Relaxed surfaces of Sn5Se10Be8Cl16 (P-1)

Miller indices refer to the conventional cell with roughly a = 10.3 Å, b = 6.6 Å, c = 17.5 Å, alpha = 86.5°, beta = 90.2°, gamma = 70.6°. A slab's termination, or an adsorbate's site, needn't be the most stable one. Unless it was free, the lattice is the bulk crystal's, which may come from another functional.

A (001) slab (8 Be, 16 Cl, 10 Se and 5 Sn atoms), relaxed in r2SCAN with the first 12 atoms held:
39
Lattice="6.6163 0 0 -3.1741 9.7023 0 0 0 28.5171" pbc="T T F"
Cl 2.636 2.093 13.676
Cl 4.226 7.018 13.724
Cl 5.299 3.939 14.674
Cl 0.385 8.701 14.71
Be 2.639 0.738 15.176
Be 3.493 3.169 15.159
Be 4.283 5.619 15.183
Be -1.468 8.044 15.202
Cl 2.468 4.852 15.633
Cl 0.784 0.083 15.659
Cl 3.555 1.791 16.644
Cl -1.465 6.665 16.686
Se 0.937 1.816 7.136
Se 4.266 3.753 7.126
Se 0.988 5.703 7.123
Se -2.291 7.644 7.132
Se 1.042 9.583 7.138
Sn 3.141 1.82 8.708
Sn -0.143 3.762 8.691
Sn 3.195 5.701 8.69
Sn -0.085 7.64 8.701
Sn 3.248 9.582 8.708
Se 5.349 1.825 10.273
Se 2.063 3.772 10.263
Se -1.215 5.696 10.262
Se 2.12 7.639 10.269
Se -1.162 9.579 10.278
Cl 0.205 3.125 18.345
Cl 1.858 8.007 18.365
Cl 2.866 4.938 19.441
Cl 1.133 0.041 19.452
Be 1.027 4.202 19.85
Be 0.17 1.775 19.854
Be 1.85 6.641 19.861
Be 2.711 9.066 19.866
Cl 4.928 1.096 20.288
Cl 0.014 5.903 20.28
Cl 1.014 2.844 21.349
Cl 2.666 7.714 21.369

A (001) slab (8 Be, 16 Cl, 10 Se and 5 Sn atoms), relaxed in r2SCAN:
39
Lattice="6.6163 0 0 -3.1741 9.7023 0 0 0 30.2171" pbc="T T F"
Cl 4.292 3.221 7.424
Cl -0.765 7.869 7.47
Cl 2.085 9.687 7.837
Cl 0.569 4.828 8.174
Be 4.493 1.654 8.683
Be 0.412 8.948 8.708
Be -1.161 4.042 8.871
Be -0.344 6.486 8.896
Cl 2.74 0.944 9.413
Cl 4.624 5.671 9.745
Cl 5.696 2.46 10.104
Cl 0.801 7.577 10.151
Se 4.41 0.009 13.539
Se 1.134 1.941 13.548
Se 4.46 3.876 13.546
Se 1.182 5.811 13.534
Se -2.103 7.763 13.53
Sn 0 0 15.109
Sn 3.336 1.942 15.124
Sn 0.053 3.881 15.114
Sn 3.389 5.821 15.103
Sn 0.107 7.761 15.093
Se 5.545 1.94 16.687
Se 2.26 3.892 16.683
Se -1.018 5.826 16.671
Se 2.308 7.761 16.669
Se -0.968 9.693 16.678
Cl 2.642 2.125 20.066
Cl -2.254 7.242 20.114
Cl -1.182 4.031 20.473
Cl 0.702 8.758 20.804
Be 3.786 3.216 21.321
Be 4.603 5.66 21.346
Be 3.031 0.754 21.509
Be -1.05 8.048 21.535
Cl 2.873 4.875 22.043
Cl 1.357 0.015 22.38
Cl 4.207 1.833 22.747
Cl -0.85 6.481 22.793
